Relaxed structures: amorphous SiO2/HfO2 with an oxide layer of 75% Pa and 25% Sc

Each slab has the added oxide between SiO2 below and HfO2 above. Learned potentials melted, quenched and relaxed it. DFT then relaxed only its middle, for up to 12 steps.

A slab (Hf24O114Pa6Sc2Si24), relaxed in r2SCAN:
170
Lattice="10.5 0 0 0 10.5 0 0 0 29" pbc="T T F"
O 3.533 9.895 5.023
O 1.272 0.677 5.112
O 3.287 2.171 5.079
O 3.229 7.18 5.372
O 9.991 2.781 5.466
Si 2.821 0.724 5.626
O 2.45 4.68 5.59
O 9.232 0.253 5.815
O 5.011 3.895 5.767
Si 0.002 1.269 5.873
O 7.404 2.807 5.922
Si 3.462 3.5 5.986
Si 3.416 8.642 6.054
Si 2.376 6.126 6.284
Si 8.826 3.444 6.394
O 0.836 6.633 6.446
O 8.62 5.064 6.493
Si 6.089 3.212 6.77
O 1.993 8.897 6.849
O 7.237 9.408 6.941
O 4.726 8.61 6.987
Si 8.752 9.887 7.115
O 3.221 0.674 7.232
O 6.768 6.92 7.186
O 9.786 8.64 7.287
O 0.48 1.343 7.433
Si 0.744 7.982 7.376
O 5.498 1.942 7.592
O 3.233 3.182 7.585
Si 7.53 5.58 7.608
Si 6.188 8.374 7.604
O 6.457 4.384 7.821
O 3.021 6.167 7.799
O 9.069 2.975 7.936
Si 3.953 1.817 8.134
O 8.807 0.345 8.434
Si 9.789 1.639 8.493
O 8.398 5.8 8.942
O 1.139 7.574 8.914
Si 2.572 6.845 9.22
O 6.067 8.691 9.194
O 3.852 1.452 9.663
O 3.677 7.874 9.758
O 10.082 1.848 10.087
O 0.117 4.66 10.051
Si 9.033 5.023 10.181
O 2.45 5.744 10.391
Si 5.056 8.38 10.429
O 8.265 3.655 10.584
O 2.266 3.154 10.753
Si 1.502 4.559 10.901
Si 3.538 2.204 11.057
Si 9.025 2.371 11.228
O 5.846 7.238 11.269
O 8.828 6.078 11.371
O 4.879 3.014 11.453
O 4.715 9.579 11.461
O 8.047 1.261 11.812
O 3.189 1.102 12.166
O 1.176 4.727 12.484
O 6.09 5.024 12.586
O 9.728 2.956 12.656
Si 5.983 6.607 12.734
Si 3.781 10.167 12.68
Si 9.048 6.666 12.813
O 10.019 7.914 12.838
Si 5.421 3.583 12.869
O 2.498 9.257 13.036
O 7.509 7.058 13.401
Si 0.039 4.139 13.469
O 9.73 0.18 13.61
O 6.557 2.703 13.615
O 4.833 7.11 13.717
O 9.599 5.468 13.808
O 4.128 3.672 13.855
Pa 8.035 1.176 14.001
O 4.665 10.415 14.023
Pa 0.68 9.157 14.212
O 0.504 3.663 14.923
O 7.282 9.848 14.993
O 1.57 7.174 15.093
Sc 7.646 7.714 15.419
O 1.052 0.137 15.498
O 9.653 8.111 15.568
Pa 3.937 6.944 15.72
O 5.322 5.315 15.814
O 8.832 1.721 15.961
Pa 4.34 3.462 15.968
O 5.764 1.741 16.089
Sc 0.558 1.96 16.128
O 5.789 8.108 16.069
Pa 5.349 10.226 16.074
O 8.407 5.979 16.281
Pa 0.074 6.206 16.282
O 3.367 8.899 16.372
O 2.791 2.117 16.509
O 2.86 5.157 16.491
O 10.241 4.86 17.811
O 6.908 10.312 17.889
O 10.335 2.311 17.96
O 1.662 7.059 18.039
Hf 8.372 1.68 18.066
O 4.208 7.033 18.134
O 4.301 0.085 18.173
O 4.54 3.566 18.19
O 7.528 3.587 18.191
O 7.016 7.193 18.225
O 9.542 7.315 18.217
O 1.781 0.123 18.271
O 9.429 10.386 18.273
Hf 8.201 5.481 18.384
O 2.006 3.584 18.525
Hf 2.863 8.879 18.47
Hf 2.908 1.792 18.65
Hf 2.885 5.361 18.66
Hf 8.186 8.835 18.721
O 6.813 1.695 19.646
Hf 5.625 0.075 19.732
Hf 0.313 0.172 19.745
Hf 0.298 3.548 19.66
Hf 5.858 3.497 19.728
Hf 5.567 7.071 19.714
Hf 0.334 7.091 19.78
O 6.7 5.34 19.858
O 1.423 8.815 19.923
O 1.497 1.817 20.138
O 9.377 5.325 20.137
O 1.448 5.419 20.067
O 4.154 8.814 20.091
O 6.704 8.866 20.102
O 4.302 1.818 20.174
O 9.4 1.876 20.153
O 4.216 5.38 20.181
O 9.433 8.815 20.285
O 5.335 0.088 21.837
O 5.336 3.586 21.838
O 5.337 7.087 21.834
O 0.087 0.079 21.851
O 0.089 3.58 21.854
O 0.088 7.082 21.855
O 2.808 0.082 22.033
O 8.06 0.092 22.044
O 2.811 3.586 22.036
O 8.062 3.588 22.043
O 2.808 7.085 22.031
O 8.064 7.09 22.043
Hf 3.928 1.835 22.319
Hf 9.179 1.838 22.338
Hf 3.927 5.337 22.318
Hf 9.179 5.338 22.338
Hf 3.926 8.835 22.316
Hf 9.178 8.841 22.337
Hf 1.346 0.081 23.431
Hf 6.587 0.09 23.426
Hf 1.348 3.582 23.433
Hf 6.589 3.589 23.425
Hf 1.347 7.083 23.433
Hf 6.589 7.09 23.423
O 0.056 1.832 23.807
O 5.297 1.842 23.794
O 0.051 5.331 23.811
O 5.296 5.342 23.792
O 0.051 8.838 23.81
O 5.296 8.84 23.79
O 2.498 1.832 23.85
O 7.739 1.841 23.86
O 2.494 5.336 23.851
O 7.736 5.34 23.855
O 2.495 8.83 23.851
O 7.736 8.841 23.856

A slab (Hf24O114Pa6Sc2Si24), relaxed in r2SCAN:
170
Lattice="10.5 0 0 0 10.5 0 0 0 29" pbc="T T F"
O 6.418 1.572 5.02
O 6.151 4.342 5.045
O 4.098 6.416 5.021
O 1.29 6.825 5.065
O 8.534 3.008 5.192
O 9.166 7.465 5.165
O 7.341 9.453 5.326
O 0.769 2.7 5.591
Si 6.956 3.012 5.589
O 6.619 6.899 5.597
O 4.811 10.078 5.585
O 10.021 4.987 5.654
Si 5.498 5.743 5.653
Si 6.309 0.128 5.779
Si 10.364 6.546 5.795
Si 2.75 7.057 5.76
Si 7.791 7.989 5.88
O 2.642 0.963 6.05
Si 9.867 3.431 6
O 2.774 8.665 5.991
Si 3.431 10.082 6.413
Si 2.055 2.389 6.548
O 3.116 3.634 6.568
O 6.863 2.955 7.222
O 5.06 5.32 7.159
O 2.64 6.227 7.154
O 6.517 0.387 7.364
O 10.346 6.828 7.406
Si 3.524 4.917 7.512
O 8.091 8.083 7.487
O 9.66 3.035 7.575
O 3.594 10.123 8.02
O 1.585 2.335 8.106
Si 6.589 1.735 8.249
Si 9.029 7.041 8.326
O 8.13 5.674 8.5
Si 0.257 2.937 8.8
O 5.133 1.627 8.979
O 3.358 4.351 8.977
Si 4.409 0.188 9.292
O 7.667 1.796 9.407
O 0.804 4.29 9.587
O 9.74 7.653 9.648
O 5.408 9.47 9.66
O 10.186 1.927 9.912
Si 7.123 5.787 9.882
O 7.007 7.403 10.064
Si 2.334 4.246 10.213
O 5.591 5.257 10.165
O 3.484 0.481 10.569
Si 8.75 1.618 10.568
Si 5.899 8.395 10.744
O 2.407 2.856 11.021
O 7.95 5.075 11.074
O 2.969 5.426 11.141
Si 10.349 7.99 11.079
O 8.704 0.143 11.164
O 0.98 9.147 11.187
O 4.712 7.429 11.288
Si 4.548 5.812 11.357
Si 3.073 1.551 11.71
O 8.434 2.602 11.793
O 6.584 9.248 11.922
O 0.36 6.756 12.005
O 9.059 8.363 12.036
Si 8.112 4.082 12.337
Si 8.087 9.668 12.308
O 1.956 0.728 12.568
O 4.282 2.064 12.653
Si 1.539 9.655 12.657
O 4.953 5.199 12.816
O 9.439 4.605 13.134
O 2.802 8.795 13.221
O 6.991 3.903 13.5
O 7.714 6.842 13.55
Sc 4.956 3.416 13.827
Pa 9.805 6.894 13.848
O 0.382 9.434 13.771
O 8.223 10.149 13.806
O 5.414 8.037 14.102
O 0.489 2.048 14.608
O 0.673 5.537 14.775
O 3.759 6.245 14.831
Pa 6.268 6.187 14.834
Sc 9.765 0.321 14.885
Pa 3.719 8.573 15.1
O 3.166 3.325 15.174
Pa 9.531 3.629 15.172
O 3.38 0.183 15.449
O 8.578 1.941 15.455
O 8.387 5.348 15.524
Hf 2.094 1.627 15.826
O 9.656 7.855 15.819
O 5.698 4.354 15.904
Pa 2.475 5.26 16.005
O 2.006 7.527 16.273
O 0.607 0.227 16.473
O 5.278 7.527 16.477
O 0.842 3.93 16.697
Pa 0.133 7.737 17.618
O 3.901 5.159 17.847
O 2.019 1.869 17.851
O 6.998 2.235 17.946
Hf 5.751 4.015 17.982
O 4.519 2.33 18.142
O 9.415 5.79 18.14
O 6.839 9.431 18.111
O 9.482 9.517 18.092
O 4.309 9.56 18.147
O 6.535 5.973 18.197
O 9.834 2.403 18.335
O 1.482 6.041 18.444
Hf 5.622 7.835 18.391
Hf 0.427 0.582 18.488
Hf 5.765 0.67 18.494
Hf 0.243 4.284 18.62
O 1.455 9.058 18.68
Hf 3.093 2.31 19.598
Hf 8.242 2.366 19.64
Hf 3.097 5.59 19.638
O 7.082 4.065 19.653
Hf 8.056 5.918 19.669
Hf 8.248 9.355 19.7
Hf 3.067 9.521 19.706
O 1.831 3.93 19.811
O 4.04 7.526 19.888
O 1.869 0.674 19.999
O 7.076 0.655 19.989
O 9.545 7.638 20.044
O 6.982 7.691 19.973
O 4.414 0.641 20.135
O 9.597 0.557 20.148
O 4.381 4.079 20.127
O 9.507 4.157 20.21
O 3.178 2.351 21.794
O 8.428 2.351 21.797
O 3.178 5.853 21.794
O 8.428 5.851 21.796
O 8.428 9.349 21.795
O 3.178 9.351 21.793
O 0.455 2.348 21.996
O 5.707 2.35 21.992
O 0.456 5.847 21.994
O 5.707 5.849 21.991
O 0.456 9.348 21.993
O 5.706 9.35 21.99
Hf 4.595 0.601 22.278
Hf 9.845 0.596 22.281
Hf 4.595 4.101 22.277
Hf 9.843 4.097 22.282
Hf 4.594 7.6 22.276
Hf 9.843 7.597 22.281
Hf 1.931 2.347 23.381
Hf 7.18 2.349 23.381
Hf 1.931 5.847 23.381
Hf 7.18 5.849 23.381
Hf 1.932 9.346 23.38
Hf 7.179 9.349 23.38
O 3.226 4.099 23.749
O 0.786 0.596 23.806
O 3.228 0.599 23.75
O 6.035 0.6 23.803
O 8.477 0.598 23.753
O 0.786 4.098 23.809
O 6.035 4.101 23.805
O 8.476 4.101 23.755
O 0.787 7.597 23.806
O 3.228 7.6 23.752
O 6.036 7.6 23.803
O 8.477 7.6 23.756

A slab (Hf24O114Pa6Sc2Si24), relaxed in r2SCAN:
170
Lattice="10.5 0 0 0 10.5 0 0 0 29" pbc="T T F"
O 2.559 4.74 5.027
O 4.433 6.752 5.04
O 5.259 4.156 5.096
O 10.474 4.151 5.363
Si 4.066 5.213 5.474
O 2.59 8.597 5.473
O 5.133 9.379 5.536
O 5.955 1.586 5.581
O 7.864 3.404 5.774
O 10.284 9.016 5.751
Si 4.122 8.143 5.879
Si 6.244 3.152 5.96
Si 1.242 4.993 5.978
O 0.971 6.608 6.009
O 7.634 10.082 6.037
Si 6.064 0.06 6.194
Si 1.165 8.214 6.181
Si 9.262 3.897 6.438
Si 8.955 9.348 6.677
O 3.843 5.244 7.073
O 9.126 5.378 7.08
O 8.441 7.936 7.25
O 5.896 3.523 7.506
O 1.379 4.453 7.53
O 4.256 7.725 7.478
O 5.434 0.229 7.694
O 9.848 2.943 7.653
O 1.408 8.662 7.714
O 6.817 6.023 7.854
Si 8.358 6.497 7.93
O 9.446 10.3 7.891
Si 3.867 6.323 8.267
Si 0.545 3.571 8.627
Si 6.134 4.733 8.568
O 2.473 6.59 9.022
Si 5.873 0.632 9.232
O 7.473 0.736 9.232
Si 1.791 8.066 9.16
O 4.855 5.484 9.289
O 1.713 2.793 9.406
O 8.93 6.441 9.426
Si 8.794 10.357 9.361
O 7.27 4.278 9.641
O 8.346 8.878 9.799
O 10.004 3.957 9.889
O 0.428 7.977 9.972
O 2.844 8.92 9.99
O 5.555 2.037 10.064
O 5.237 9.965 10.148
Si 9.379 7.736 10.273
O 3.121 0.951 10.407
O 9.807 0.373 10.466
Si 8.549 4.023 10.641
Si 2.179 2.175 10.828
Si 3.73 10.001 10.768
O 7.905 2.666 11.407
Si 6.241 2.484 11.483
O 0.974 1.657 11.736
O 9.234 7.6 11.826
Si 0.005 0.396 11.932
O 2.912 3.216 11.851
O 8.718 4.985 11.929
O 5.626 3.849 12.105
O 0.817 9.574 12.322
O 3.775 9.751 12.349
O 6.498 6.822 12.459
O 6.184 1.31 12.661
O 9.395 0.838 13.068
O 3.304 6.959 13.068
Pa 5.066 5.711 13.154
Pa 8.621 6.493 13.422
Si 2.824 3.071 13.49
Sc 4.673 0.204 13.813
Pa 1.774 8.247 13.812
O 1.266 3.009 13.912
O 0.203 6.787 13.946
O 8.163 8.495 14.019
O 3.633 1.825 14.086
Pa 7.942 1.85 14.113
O 3.426 4.476 14.134
O 6.896 5.286 14.497
O 9.333 3.385 14.833
O 3.508 9.328 14.927
O 0.712 9.53 15.005
O 6.083 9.731 15.139
Si 0.405 3.241 15.251
Si 7.625 9.217 15.336
O 6.519 2.234 15.37
O 8.54 0.069 15.662
O 4.734 6.561 15.701
O 1.131 4.437 16.047
Hf 2.853 5.449 16.08
O 2.141 7.325 16.128
O 0.5 1.92 16.225
Sc 6.175 5.129 16.349
O 7.694 8.101 16.49
Hf 0.004 10.402 16.544
O 4.436 4.119 16.571
Pa 4.453 8.682 16.646
O 4.183 0.32 17.11
Pa 4.825 2.246 17.541
O 6.728 3.612 17.776
O 10.111 8.821 17.845
O 1.583 0.26 17.856
O 6.655 6.149 18.008
O 2.601 5.693 18.091
O 9.599 0.929 18.228
O 6.565 1.041 18.182
O 2.821 2.793 18.235
O 9.745 3.477 18.157
O 9.892 6.299 18.165
Hf 8.204 7.435 18.311
O 5.758 8.8 18.333
Hf 0.909 2.253 18.394
Hf 1.254 7.369 18.436
O 3.029 8.515 18.406
Hf 8.11 2.353 18.65
O 4.83 3.483 19.528
Hf 2.614 10.142 19.528
Hf 6.324 4.93 19.647
O 8.117 8.945 19.635
Hf 6.362 10.173 19.637
Hf 3.021 4.539 19.69
Hf 9.875 4.881 19.674
Hf 9.859 10.015 19.695
O 1.092 3.693 19.863
O 1.042 8.852 19.932
O 4.488 0.501 19.994
O 1.016 0.981 20.13
O 8.04 3.708 20.064
O 1.066 6.21 20.115
O 8.103 6.23 20.109
O 8.071 0.918 20.196
O 4.571 5.944 20.155
O 2.814 4.965 21.781
O 6.316 4.965 21.781
O 9.817 4.965 21.78
O 2.816 10.214 21.783
O 6.314 10.215 21.782
O 9.817 10.214 21.783
O 2.815 2.24 21.975
O 6.316 2.24 21.977
O 9.813 2.24 21.974
O 2.814 7.492 21.973
O 6.315 7.492 21.976
O 9.815 7.491 21.974
Hf 1.063 1.125 22.264
Hf 4.565 1.125 22.265
Hf 8.064 1.126 22.266
Hf 1.064 6.375 22.263
Hf 4.564 6.376 22.263
Hf 8.064 6.376 22.264
Hf 2.815 3.711 23.364
Hf 6.316 3.712 23.364
Hf 9.815 3.712 23.364
Hf 2.815 8.961 23.365
Hf 6.316 8.962 23.366
Hf 9.816 8.961 23.366
O 1.064 5.006 23.738
O 4.564 5.006 23.738
O 8.067 5.005 23.737
O 1.066 10.256 23.74
O 4.565 10.255 23.741
O 8.065 10.254 23.74
O 1.064 2.564 23.787
O 4.565 2.564 23.79
O 8.064 2.563 23.793
O 1.065 7.813 23.789
O 4.564 7.814 23.789
O 8.066 7.813 23.791

A slab (Hf24O114Pa6Sc2Si24), relaxed in r2SCAN:
170
Lattice="10.5 0 0 0 10.5 0 0 0 30" pbc="T T F"
O 8.712 0.802 5.489
O 0.924 1.578 5.604
O 3.072 6.178 5.645
O 3.571 0.845 5.656
O 9.361 3.34 5.731
O 2.744 3.464 5.745
O 8.337 8.736 5.93
O 6.132 10.405 5.887
Si 9.87 1.815 6.069
O 0.664 5.128 6.052
O 8.807 6.131 6.14
O 4.128 8.732 6.115
Si 2.43 1.911 6.173
Si 7.721 10.218 6.232
Si 2.249 4.91 6.293
Si 4.583 10.281 6.414
Si 9.651 4.77 6.475
Si 3.612 7.319 6.701
Si 8.448 7.494 6.971
O 4.711 6.505 7.579
O 9.931 1.533 7.672
O 7.008 7.413 7.665
O 2.352 7.602 7.711
O 2.51 1.845 7.8
O 7.852 10.403 7.845
O 2.392 4.998 7.918
O 4.439 0.126 8.017
O 9.295 4.494 8.047
O 9.434 7.773 8.249
O 7.606 2.42 8.341
O 6.715 4.896 8.429
Si 6.062 6.389 8.44
Si 8.604 1.15 8.526
Si 2.115 6.365 8.75
Si 3.667 1.329 8.819
Si 7.96 3.932 8.8
O 4.771 2.489 9.195
O 0.696 6.466 9.502
Si 9.86 7.332 9.739
O 5.75 6.945 9.93
O 9.095 0.776 9.997
O 3.13 6.505 9.986
O 2.983 0.668 10.146
O 8.355 3.953 10.374
O 10.015 8.767 10.476
Si 4.859 3.124 10.696
O 4.859 4.721 10.713
Si 4.512 6.292 10.742
O 8.866 6.458 10.677
Si 9.25 10.061 11.036
O 3.527 2.718 11.521
Si 8.586 5.087 11.539
O 7.758 9.799 11.631
Si 2.904 1.247 11.664
O 6.055 2.629 11.664
O 4.338 6.926 12.217
O 1.478 1.548 12.301
O 10.034 10.491 12.341
O 7.199 5.137 12.396
O 9.784 4.766 12.615
O 3.666 0.242 12.702
Si 7.372 9.744 13.176
Si 0.402 0.905 13.31
O 6.898 8.203 13.386
Pa 6.008 3.732 13.532
O 4.043 4.648 13.496
O 6.13 0.239 13.564
Si 3.993 6.251 13.642
O 10.083 2.173 13.922
Si 4.573 0.53 14.004
O 4.497 2.102 14.426
O 2.748 6.836 14.435
O 0.882 0.01 14.539
O 8.294 10.1 14.469
O 7.524 2.982 14.648
Pa 10.492 4.085 14.58
O 5.398 6.423 14.567
Si 6.873 7.176 14.597
O 8.03 6.085 14.787
O 1.861 3.413 15.268
O 4.486 10.13 15.342
Sc 6.688 10.181 15.83
O 5.563 4.119 15.885
O 0.524 5.804 15.877
O 9.598 8.071 15.903
O 6.702 7.867 16.087
Pa 10.06 10.05 16.229
O 9.191 4.084 16.341
Hf 2.201 6.95 16.376
Pa 3.608 3.058 16.456
O 1.6 8.839 16.611
O 6.217 1.535 16.734
Hf 7.329 3.355 16.675
O 3.491 5.25 16.712
O 4.03 7.797 16.741
Pa 8.928 6.381 16.849
O 0.161 1.468 16.893
Hf 5.287 6.198 16.863
O 2.872 1.237 17.12
Sc 3.37 9.696 17.082
O 8.1 10.242 17.091
O 7.112 5.281 17.386
O 4.906 2.935 18.501
O 2.419 3.421 18.515
O 8.086 7.617 18.544
O 10.191 6.215 18.603
O 5.071 10.04 18.564
O 10.309 10.158 18.643
O 7.772 2.638 18.715
Hf 6.242 1.341 18.755
Pa 1.109 1.394 18.753
O 2.461 6.545 18.752
O 5.345 6.806 18.808
O 10.443 3.315 18.938
O 2.455 9.919 19.002
Hf 1.206 4.971 19.236
Hf 6.476 8.517 19.349
O 7.372 10.426 19.706
Hf 3.811 3.227 20.225
O 7.903 5.009 20.244
Hf 3.907 6.445 20.243
Hf 8.966 3.39 20.269
Hf 8.963 6.688 20.302
Hf 9.215 9.945 20.323
Hf 3.804 10.315 20.31
O 2.579 1.535 20.431
O 5.146 1.422 20.643
O 10.052 1.325 20.699
O 2.564 4.846 20.681
O 5.033 4.843 20.742
O 4.752 8.419 20.724
O 10.371 4.973 20.83
O 10.292 8.308 20.807
O 7.623 8.209 20.891
O 3.862 3.117 22.421
O 9.116 3.136 22.42
O 3.867 6.607 22.427
O 9.119 6.635 22.419
O 3.861 10.13 22.43
O 9.114 10.124 22.428
O 1.139 3.129 22.622
O 6.391 3.126 22.608
O 1.146 6.63 22.619
O 6.392 6.623 22.61
O 1.14 10.126 22.635
O 6.386 10.128 22.624
Hf 0.027 1.379 22.913
Hf 5.27 1.378 22.911
Hf 0.026 4.881 22.906
Hf 5.271 4.873 22.905
Hf 0.026 8.376 22.918
Hf 5.278 8.372 22.908
Hf 2.61 3.125 24.009
Hf 7.855 3.131 24.001
Hf 2.61 6.621 24.012
Hf 7.86 6.626 24.001
Hf 2.611 10.124 24.018
Hf 7.858 10.128 24.009
O 1.46 1.379 24.443
O 3.901 1.378 24.387
O 6.708 1.384 24.434
O 9.146 1.385 24.375
O 1.457 4.879 24.439
O 3.9 4.864 24.381
O 6.705 4.877 24.43
O 9.147 4.885 24.372
O 1.462 8.371 24.448
O 3.902 8.368 24.375
O 6.711 8.374 24.432
O 9.15 8.377 24.384

A slab (Hf24O114Pa6Sc2Si24), relaxed in r2SCAN:
170
Lattice="10.5 0 0 0 10.5 0 0 0 30" pbc="T T F"
O 4.519 5.859 5.398
O 6.736 7.377 5.537
O 4.384 8.617 5.5
O 4.951 3.143 5.733
O 5.227 0.574 5.935
O 8.844 5.83 5.875
Si 5.155 7.275 5.921
O 8.979 3.137 6.074
O 2.621 10.382 6.187
O 0.638 4.596 6.332
Si 4.517 4.554 6.389
Si 4.161 9.939 6.407
Si 8.043 7.101 6.472
O 9.036 8.365 6.534
O 8.569 0.456 6.581
O 1.422 2.11 6.642
Si 9.541 4.578 6.591
Si 5.426 1.963 6.75
Si 8.461 1.982 7.096
O 3.075 4.313 7.083
Si 1.598 0.597 7.223
Si 1.624 3.633 7.196
O 6.899 2.22 7.315
Si 9.264 9.726 7.37
O 0.322 10.137 7.415
O 5.689 4.797 7.496
O 5.017 7.252 7.548
O 7.51 6.721 7.97
O 4.37 9.854 8.046
O 4.508 1.939 8.104
O 9.303 4.631 8.225
Si 6.006 6.187 8.268
O 9.339 2.092 8.478
O 2.257 0.732 8.701
O 1.1 3.578 8.749
O 8.564 9.489 8.838
Si 3.866 0.668 8.887
Si 10.008 3.449 9.11
O 5.761 6.425 9.869
O 4.245 0.49 10.441
Si 8.54 9.474 10.437
O 9.783 3.132 10.673
O 8.084 6.312 10.832
O 7.097 8.767 10.784
O 8.818 0.471 11.036
Si 6.696 7.17 10.979
O 9.676 8.414 10.963
O 0.273 5.959 11.247
Si 8.803 2.059 11.445
O 7.314 2.637 11.511
Si 9.453 6.877 11.458
O 2.548 4.872 12.082
O 3.079 2.275 12.42
Pa 3.874 0.31 12.536
O 6.041 7.172 12.467
O 2.255 9.348 12.537
Si 1.153 5.509 12.553
O 5.007 4.068 12.76
Si 3.432 3.783 12.909
O 9.275 2.249 13.021
O 9.192 6.809 13.052
O 5.622 1.227 13.282
O 0.381 4.373 13.439
O 1.438 6.869 13.447
Pa 6.697 3.088 13.546
Si 1.396 8.512 13.603
O 10.334 9.034 13.694
Si 6.189 7.945 13.91
Si 10.38 2.933 14.025
O 5.182 9.232 14.009
Si 9.159 8.004 14.145
O 7.685 8.646 14.056
O 7.625 4.725 14.159
O 0.947 1.791 14.392
O 3.059 4.013 14.493
O 3.453 0.549 14.643
O 1.906 8.783 15.12
O 7.418 1.376 15.21
O 5.941 6.956 15.161
O 9.532 3.368 15.364
O 5.135 2.73 15.525
O 9.517 7.25 15.536
Pa 5.471 0.383 15.74
Sc 8.793 5.278 15.75
Si 3.705 3.463 15.878
Pa 1.681 0.599 16.053
O 2.733 2.322 16.532
O 10.326 1.311 16.794
Pa 1.255 7.304 16.773
O 6.426 9.222 16.803
Pa 8.413 2.135 16.925
O 3.254 7.395 16.931
Sc 5.26 7.446 16.924
O 7.575 4.241 17.025
O 3.759 4.643 16.976
O 0.067 5.426 17.019
O 0.399 9.258 17.096
O 3.773 10.299 17.105
O 6.515 1.104 17.642
O 5.68 6.21 18.507
O 1.693 0.56 18.749
O 8.81 0.583 18.749
O 1.785 5.929 18.757
O 8.736 8.581 18.819
Hf 7.085 9.837 18.807
O 8.94 3.21 18.857
O 1.764 3.416 18.9
O 8.779 5.819 18.915
O 1.765 8.482 18.917
O 5.201 8.804 18.923
O 5.299 3.545 18.969
Hf 3.468 4.59 18.96
Hf 3.366 9.807 19.029
Hf 0.066 4.747 19.073
Hf 7.055 4.735 19.056
Hf 10.479 9.853 19.08
O 3.761 0.914 20.161
O 6.864 0.861 20.295
Hf 1.765 2.021 20.324
Hf 8.794 1.93 20.424
Hf 5.335 2.181 20.432
O 3.685 6.102 20.373
Hf 1.865 7.176 20.432
Hf 5.365 7.322 20.358
Hf 8.762 7.253 20.375
O 0.031 0.855 20.589
O 0.083 6.119 20.596
O 6.995 6.107 20.66
O 7.049 8.672 20.748
O 0.04 3.379 20.822
O 3.492 3.372 20.828
O 7.129 3.402 20.806
O 3.495 8.637 20.836
O 0.01 8.651 20.787
O 1.799 2.256 22.497
O 5.291 2.254 22.498
O 8.786 2.254 22.499
O 1.796 7.512 22.472
O 5.289 7.508 22.476
O 8.787 7.509 22.473
O 1.796 4.783 22.682
O 5.291 4.781 22.692
O 8.792 4.78 22.688
O 1.798 10.039 22.67
O 5.301 10.037 22.673
O 8.796 10.038 22.671
Hf 0.044 3.668 22.98
Hf 3.543 3.665 22.984
Hf 7.041 3.666 22.985
Hf 0.046 8.923 22.951
Hf 3.547 8.92 22.952
Hf 7.046 8.919 22.955
Hf 1.799 0.999 24.075
Hf 5.298 0.998 24.077
Hf 8.796 0.998 24.076
Hf 1.795 6.261 24.061
Hf 5.291 6.261 24.068
Hf 8.793 6.261 24.063
O 0.045 2.294 24.45
O 0.042 7.553 24.422
O 3.541 7.552 24.43
O 7.04 7.553 24.431
O 3.545 2.293 24.459
O 7.04 2.295 24.46
O 0.045 5.113 24.497
O 3.54 5.11 24.505
O 7.043 5.113 24.503
O 3.549 10.349 24.489
O 7.05 10.35 24.494
O 0.048 10.35 24.489
